Relaxed surfaces of AsS3 (R-3c)

Miller indices refer to the conventional cell with roughly a = 7.8 Å, c = 25.1 Å. A slab's termination, or an adsorbate's site, needn't be the most stable one. Unless it was free, the lattice is the bulk crystal's, which may come from another functional.

A (0001) slab (8 As and 24 S atoms), relaxed in r2SCAN+rVV10:
32
Lattice="7.6545 0 0 -3.8272 6.629 0 0 0 28.2715" pbc="T T F"
S 2.495 0.783 6.939
S 5.728 1.77 6.939
S 3.258 4.076 6.939
As 0 4.419 7.169
As 3.827 2.21 8.095
S -0.546 2.507 8.274
S 1.929 4.903 8.274
S -1.383 5.848 8.274
S 1.369 2.987 11.284
S -1.925 3.95 11.284
S 0.556 6.321 11.284
As 0 0 11.515
As 0 4.419 12.405
S 5.728 0.469 12.635
S 1.369 1.434 12.635
S 4.384 4.726 12.635
S -0.557 1.903 15.637
S 2.458 5.195 15.637
S -1.901 6.16 15.637
As 3.827 2.21 15.867
As 0 0 16.757
S 3.271 0.308 16.988
S 5.753 2.679 16.988
S 2.458 3.642 16.988
S 5.211 0.781 19.998
S 1.898 1.726 19.998
S 4.373 4.122 19.998
As 0 4.419 20.176
As 3.827 2.21 21.103
S 0.569 2.553 21.333
S -1.901 4.859 21.333
S 1.332 5.846 21.333
